Relaxed structures from a DFT study of an O vacancy in amorphous In-Ga-Zn oxide (In:Ga:Zn = 1:2:1)

They can include metastable forms and reference structures, such as a clean host or a free molecule. Learned potentials proposed many of the starting structures, and made any amorphous part.

A periodic cell (Ga36In18O98Zn18), relaxed in HSE06:
170
Lattice="13.0268 0 0 0 13.0268 0 0 0 13.0268" pbc="T T T"
O 12.746 3.892 0.12
Ga 3.429 7.986 0.053
O 8.567 12.909 0.108
Ga 1.208 2.735 0.214
Ga 10.346 8.159 0.218
O 3.211 12.674 0.198
O 8.133 5.391 0.396
O 4.954 8.892 0.416
O 7.018 2.54 0.554
Zn 2.333 11.023 0.646
Ga 8.605 1.561 0.708
O 10.173 9.948 0.704
O 12.388 8.518 0.779
Ga 11.958 10.372 0.755
Ga 11.242 3.168 0.952
O 2.252 4.284 1.09
Ga 1.393 5.896 1.109
Zn 8.735 11.232 1.054
O 0.239 11.689 1.132
O 4.233 2.372 1.333
Ga 13.017 0.523 1.501
O 2.924 6.95 1.573
O 7.347 9.849 1.562
O 1.456 1.728 1.787
O 9.626 7.321 1.788
O 11.525 1.608 1.893
Ga 9.086 5.528 1.94
Ga 3.741 4.037 2.124
O 10.624 4.53 2.078
In 3.377 0.469 2.157
O 5.504 4.533 2.154
Zn 5.638 8.917 2.229
In 6.308 2.335 2.543
O 0.294 6.159 2.499
Ga 8.372 8.541 2.468
O 8.404 1.606 2.553
O 6.881 7.473 2.645
O 2.739 11.47 2.637
Zn 12.694 8.136 2.673
O 5.396 0.389 2.855
O 11.888 10.152 2.858
O 9.399 11.754 2.913
Ga 6.332 5.822 3.147
Ga 2.671 7.746 3.237
In 0.689 11.051 3.237
O 1.35 9.006 3.326
O 8 5.031 3.406
O 4.183 8.746 3.408
O 0.1 0.098 3.517
Ga 9.028 0.316 3.706
Zn 1.525 2.763 3.691
In 11.833 5.287 3.672
Zn 11.745 1.645 3.81
O 3.128 3.923 3.865
Ga 10.384 10.518 3.86
O 9.305 8.993 4.003
O 12.657 3.37 4.105
O 2.84 1.203 4.15
O 12.057 7.364 4.392
Ga 5.857 12.671 4.448
In 3.416 10.307 4.455
O 6.017 2.697 4.604
O 5.369 6.143 4.629
O 7.577 0.188 4.833
O 10.435 0.73 4.827
O 2.31 6.849 4.844
O 5.415 10.938 4.773
O 10.16 5.577 4.989
Zn 3.602 5.32 5.111
Zn 10.222 7.559 5.129
Zn 4.184 2.272 5.165
Ga 8.562 4.717 5.208
O 1.681 11.211 5.185
In 1.334 0.265 5.288
Ga 0.541 7.192 5.484
O 10.968 10.987 5.544
O 8.635 2.957 5.629
Ga 7.17 1.785 5.772
O 5.215 0.541 5.984
O 1.069 2.212 6.053
Zn 12.728 3.605 6.085
O 0.175 5.525 6.205
Ga 6.01 6.462 6.319
O 3.68 9.21 6.327
Ga 11.137 12.954 6.372
In 6.069 9.942 6.484
O 7.491 5.409 6.626
O 0.531 8.606 6.633
O 12.922 12.62 6.647
In 0.386 10.642 6.846
O 3.634 3.027 6.913
O 4.349 5.83 6.94
O 9.796 8.232 6.878
Zn 3.134 7.395 7.003
O 7.827 10.913 6.987
O 11.316 1.693 7.205
O 6.299 8.051 7.19
In 9.907 10.246 7.219
Zn 9.498 2.352 7.279
O 7.783 1.21 7.473
Ga 2.225 2.058 7.469
Ga 4.556 12.891 7.544
O 2.746 0.264 7.59
O 10.05 12.29 7.738
Ga 8.21 12.507 7.911
O 12.175 4.018 8.008
O 4.88 11.006 7.952
Ga 0.186 5.599 8.133
O 1.661 6.713 8.102
Ga 3.391 9.842 8.067
Zn 4.416 4.277 8.154
O 11.954 10.04 8.303
O 1.854 10.709 8.427
Ga 12.352 2.251 8.632
O 11.724 6.76 8.628
Ga 10.082 7.666 8.575
Zn 0.068 8.353 8.582
O 9.23 3.601 8.708
O 6.039 3.455 8.841
In 7.529 4.896 8.846
Zn 10.639 4.956 8.914
O 5.459 0.193 9.044
O 1.19 2.278 8.973
O 3.76 8.283 8.965
Zn 5.709 7.976 9.176
O 9.04 6.367 9.333
O 9.764 9.302 9.473
O 7.926 11.962 9.629
Zn 6.065 11.334 9.71
In 2.061 12.444 9.674
O 3.46 4.845 9.805
O 6.083 6.183 9.802
In 6.421 1.745 9.871
O 0.706 5.161 10.034
O 0.028 12.546 10.028
In 2.302 6.859 10.079
In 11.686 10.895 10.143
O 11.513 1.988 10.229
Zn 1.932 3.641 10.24
O 6.617 9.294 10.293
O 0.777 8.233 10.383
Ga 8.439 9.315 10.735
O 8.212 1.333 10.796
In 9.617 2.85 10.759
O 10.716 4.636 10.855
Ga 4.801 5.512 10.906
O 7.917 4.284 11.055
Ga 12.109 0.561 11.232
O 10.614 12.409 11.153
Ga 8.715 12.536 11.273
O 4.955 1.404 11.457
In 9.146 6.037 11.519
O 5.21 11.453 11.454
Ga 3.974 12.804 11.532
O 3.745 6.886 11.627
In 12.45 5.447 11.668
O 2.462 2.77 11.894
O 12.399 10.114 11.896
O 8.188 10.746 11.903
O 8.74 8.036 12.033
O 5.231 4.269 12.204
O 10.996 6.793 12.239
Ga 0.475 8.567 12.193
In 6.295 10.009 12.435
Ga 4.224 2.686 12.503
O 0.967 6.629 12.514
O 0.014 1.145 12.695
Ga 7.044 4.119 12.69
O 9.855 2.636 12.903
O 2.111 9.276 12.887

A periodic cell (Ga36In18O98Zn18), relaxed in r2SCAN:
170
Lattice="13.0268 0 0 0 13.0268 0 0 0 13.0268" pbc="T T T"
Ga 3.414 8.229 0.052
O 8.542 12.996 0.101
Ga 11.666 2.394 0.266
Ga 1.623 2.89 0.363
Ga 10.374 8.157 0.37
O 10.256 10.05 0.53
O 7.04 2.599 0.622
O 4.867 9.136 0.62
Ga 8.648 1.64 0.722
O 8.27 5.455 0.719
O 12.389 8.504 0.689
Ga 12.045 10.383 0.656
O 0.437 11.62 0.907
Zn 8.827 11.309 1.019
O 1.779 1.281 1.25
Ga 1.505 5.97 1.154
Ga 0.141 0.387 1.443
O 2.341 4.318 1.373
O 4.331 2.389 1.512
O 2.962 7.087 1.516
O 7.348 10.049 1.664
O 11.85 1.653 1.917
O 9.663 7.612 2.038
Ga 9.312 5.704 2.213
In 3.472 0.47 2.43
Ga 3.84 4.014 2.402
O 5.576 4.605 2.419
O 0.232 6.161 2.394
Zn 5.634 9.082 2.396
O 8.558 1.765 2.578
In 6.428 2.322 2.647
Zn 12.637 8.081 2.707
Ga 8.351 8.779 2.679
O 12.031 10.14 2.683
O 3.009 11.493 2.723
O 9.741 12.044 2.687
O 6.905 7.64 2.785
O 5.589 0.32 2.866
In 0.962 10.987 2.997
Ga 2.729 7.808 3.205
O 1.311 8.926 3.204
In 11.591 5.204 3.262
Ga 6.473 5.953 3.321
O 0.322 0.031 3.394
O 4.21 8.749 3.578
Ga 10.605 10.734 3.638
Ga 9.233 0.465 3.691
O 8.152 5.261 3.736
Zn 12.069 1.661 3.818
O 9.182 9.609 4.118
O 12.469 3.533 4.223
O 3.191 3.91 4.168
O 3.129 0.943 4.393
Ga 6.062 12.529 4.441
O 12.021 7.043 4.484
O 2.337 6.694 4.621
In 3.462 10.378 4.568
O 6.049 2.658 4.669
O 7.787 0.144 4.804
O 10.69 0.735 4.786
Zn 1.324 3.768 4.825
O 5.497 6.285 4.806
O 5.516 10.83 4.762
Zn 4.202 2.335 5.137
O 1.575 11.089 5.117
Zn 3.77 5.493 5.173
In 1.41 0.192 5.324
Ga 0.648 6.928 5.387
O 11.24 10.949 5.382
Ga 8.567 4.632 5.48
O 8.561 2.826 5.746
O 10.343 5.086 5.677
Ga 7.123 1.631 5.855
O 1.065 2.208 5.969
Zn 10.811 6.964 6.047
O 5.613 0.327 6.095
Zn 11.875 3.932 6.102
O 0.594 5.189 6.128
In 9.511 10.153 6.316
O 3.688 9.193 6.44
Ga 11.183 12.952 6.414
Ga 6.055 6.455 6.54
O 0.562 8.382 6.457
In 5.841 9.879 6.625
In 0.126 10.403 6.616
O 7.496 5.374 6.845
O 9.493 8.178 6.808
O 12.958 12.546 6.788
O 7.633 10.855 6.953
O 4.027 2.358 7.101
O 4.353 5.76 7.066
O 2.617 0.17 7.294
O 11.142 1.627 7.293
Zn 3.199 7.377 7.28
Zn 9.36 2.326 7.449
O 6.243 8.025 7.443
O 9.916 12.038 7.438
Ga 4.425 0.484 7.451
Ga 2.128 2.156 7.467
O 7.689 1.143 7.672
Ga 8.167 12.367 7.907
O 12.258 3.953 8.048
Ga 0.833 5.013 8.095
O 11.41 6.77 8.08
O 2.262 3.833 8.223
O 1.613 6.694 8.191
O 11.866 9.664 8.17
Ga 3.289 9.894 8.183
O 4.83 10.934 8.191
Zn 4.31 4.154 8.283
O 1.634 10.571 8.29
Zn 13.014 8.01 8.405
Ga 12.272 2.167 8.64
Ga 9.925 7.852 8.573
O 9.238 3.721 8.748
Zn 10.728 5.086 8.829
O 0.986 1.633 8.922
In 1.406 12.543 8.939
O 6.03 3.504 8.992
In 7.518 4.993 9.035
O 3.65 8.297 9.092
O 4.832 0.464 9.227
Zn 5.601 7.975 9.371
O 9.013 6.514 9.484
O 7.543 12.168 9.625
In 6.513 1.637 9.703
O 9.712 9.301 9.73
Zn 5.981 11.02 9.74
O 12.664 12.279 9.878
O 3.608 5.041 10.032
In 11.447 10.572 9.97
O 0.789 4.989 10.121
O 6.204 6.294 10.082
O 11.37 1.915 10.225
In 2.252 6.808 10.242
Zn 2.199 3.655 10.295
O 0.4 7.871 10.376
O 6.563 9.24 10.514
In 9.592 2.954 10.749
O 8.225 1.393 10.802
O 10.8 4.705 10.77
O 10.303 12.156 10.928
O 2.409 12.422 10.883
Ga 11.725 0.295 11.024
Ga 8.378 9.254 10.974
Ga 4.16 12.974 10.959
Ga 4.891 5.653 11.158
O 7.993 4.381 11.258
Ga 8.53 12.569 11.264
O 5.118 11.508 11.447
O 5.153 1.376 11.615
In 9.249 6.064 11.615
In 12.506 5.389 11.701
O 3.823 7.078 11.717
O 12.627 10.233 11.775
O 2.77 2.86 11.963
O 8.077 10.81 11.967
Zn 1.439 11.163 12.019
Ga 0.416 8.432 12.13
O 8.803 8.017 12.245
O 5.344 4.406 12.465
O 1.072 6.527 12.503
O 2.037 9.311 12.526
O 12.439 0.824 12.617
Ga 4.528 2.714 12.643
O 11.001 6.558 12.648
In 6.209 10.208 12.623
O 9.93 2.678 12.889
Ga 7.163 4.272 12.928
O 12.991 3.653 12.991

A periodic cell (Ga36In18O98Zn18), relaxed in HSE06:
170
Lattice="13.0268 0 0 0 13.0268 0 0 0 13.0268" pbc="T T T"
Ga 3.417 8.225 0.044
O 8.542 12.992 0.079
Ga 11.668 2.385 0.265
Ga 1.623 2.895 0.379
Ga 10.375 8.149 0.368
O 10.267 10.04 0.53
O 7.043 2.6 0.624
O 4.88 9.126 0.587
Ga 8.643 1.629 0.71
O 8.284 5.436 0.73
O 12.39 8.496 0.691
Ga 12.053 10.371 0.659
O 0.427 11.623 0.915
Zn 8.835 11.305 1.005
Ga 1.514 5.971 1.158
O 1.782 1.283 1.256
Ga 0.147 0.387 1.447
O 2.346 4.321 1.382
O 4.332 2.39 1.51
O 2.956 7.102 1.517
O 7.348 10.04 1.647
O 11.858 1.649 1.913
O 9.654 7.609 2.03
Ga 9.312 5.707 2.225
In 3.455 0.465 2.441
Ga 3.848 4.01 2.405
O 5.57 4.617 2.412
O 0.246 6.162 2.399
Zn 5.621 9.052 2.368
O 8.542 1.733 2.563
In 6.421 2.284 2.63
Zn 12.649 8.084 2.709
Ga 8.34 8.774 2.664
O 12.034 10.145 2.681
O 2.991 11.501 2.733
O 9.727 12.024 2.693
O 6.9 7.633 2.775
O 5.563 0.307 2.861
In 0.954 10.996 3.005
In 11.609 5.215 3.245
Ga 2.72 7.822 3.203
O 1.31 8.943 3.205
Ga 6.475 5.947 3.319
O 0.329 0.036 3.397
O 4.196 8.77 3.565
Ga 10.601 10.717 3.633
Ga 9.219 0.445 3.686
O 8.155 5.275 3.748
Zn 12.054 1.669 3.814
O 9.172 9.596 4.103
O 12.46 3.548 4.22
O 3.193 3.917 4.165
O 3.119 0.942 4.394
Ga 6.034 12.54 4.448
O 12.029 7.027 4.491
O 6.044 2.637 4.634
O 2.334 6.712 4.621
In 3.449 10.379 4.571
O 7.763 0.148 4.789
O 10.676 0.73 4.774
Zn 1.32 3.763 4.823
O 5.508 6.287 4.803
O 5.479 10.855 4.795
Zn 4.198 2.336 5.131
O 1.573 11.09 5.12
Zn 3.772 5.511 5.154
In 1.41 0.186 5.326
Ga 0.651 6.931 5.399
O 11.224 10.921 5.375
Ga 8.559 4.646 5.493
O 10.323 5.103 5.721
Ga 7.119 1.634 5.841
O 8.535 2.845 5.758
O 1.072 2.199 5.958
O 5.595 0.357 6.09
Zn 11.878 3.981 6.096
O 0.606 5.19 6.134
Zn 10.811 6.978 6.055
In 9.483 10.158 6.286
O 3.683 9.201 6.445
Ga 11.172 12.953 6.403
Ga 6.05 6.46 6.537
O 0.541 8.386 6.459
In 5.827 9.888 6.632
In 0.125 10.407 6.628
O 9.512 8.207 6.827
O 12.943 12.539 6.756
O 7.485 5.383 6.855
O 7.619 10.86 6.926
O 4.01 2.378 7.097
O 4.351 5.763 7.053
O 2.621 0.186 7.313
O 11.117 1.614 7.299
Zn 3.207 7.377 7.293
O 6.23 8.033 7.427
O 9.898 12.032 7.398
Ga 4.423 0.526 7.454
Ga 2.109 2.153 7.468
Zn 9.339 2.327 7.455
O 7.678 1.134 7.659
Ga 8.163 12.364 7.891
O 12.258 3.952 8.046
Ga 0.836 5.006 8.106
O 11.407 6.777 8.098
O 1.611 6.686 8.191
O 11.905 9.684 8.205
Ga 3.295 9.892 8.188
O 4.847 10.898 8.22
O 2.249 3.813 8.251
Zn 4.306 4.163 8.279
O 1.655 10.596 8.278
Zn 13.014 8.012 8.418
Ga 12.251 2.164 8.627
Ga 9.929 7.855 8.586
O 9.23 3.72 8.763
Zn 10.729 5.085 8.841
O 0.954 1.611 8.898
O 6.037 3.512 8.99
In 7.523 4.996 9.039
In 1.419 12.544 8.955
O 3.649 8.293 9.094
O 4.869 0.457 9.218
Zn 5.613 7.979 9.366
O 9.018 6.509 9.489
O 7.584 12.136 9.613
In 6.513 1.661 9.704
O 9.74 9.288 9.756
Zn 6.009 11.018 9.753
O 12.7 12.262 9.919
O 3.609 5.048 10.028
In 11.465 10.57 9.993
O 0.784 5.001 10.132
O 6.198 6.287 10.07
O 11.36 1.907 10.216
In 2.257 6.811 10.232
Zn 2.199 3.678 10.316
O 0.438 7.881 10.385
O 6.579 9.231 10.524
O 8.225 1.387 10.775
In 9.591 2.95 10.751
O 10.806 4.693 10.781
O 10.321 12.158 10.921
O 2.44 12.414 10.879
Ga 11.738 0.299 11.022
Ga 8.391 9.246 10.982
Ga 4.185 12.973 10.951
Ga 4.892 5.654 11.154
Ga 8.545 12.561 11.245
O 8.006 4.385 11.269
O 5.157 11.531 11.461
O 5.138 1.402 11.592
In 9.262 6.058 11.613
In 12.507 5.377 11.713
O 3.808 7.062 11.718
O 12.633 10.218 11.787
O 2.765 2.874 11.981
O 8.085 10.802 11.963
Zn 1.445 11.157 12.018
Ga 0.427 8.423 12.14
O 8.813 8.001 12.24
O 5.353 4.406 12.454
O 1.058 6.518 12.517
O 2.042 9.307 12.533
O 12.444 0.828 12.615
Ga 4.524 2.723 12.645
O 11.008 6.561 12.629
In 6.223 10.21 12.62
O 9.933 2.654 12.883
Ga 7.167 4.273 12.933
O 12.989 3.648 13.002
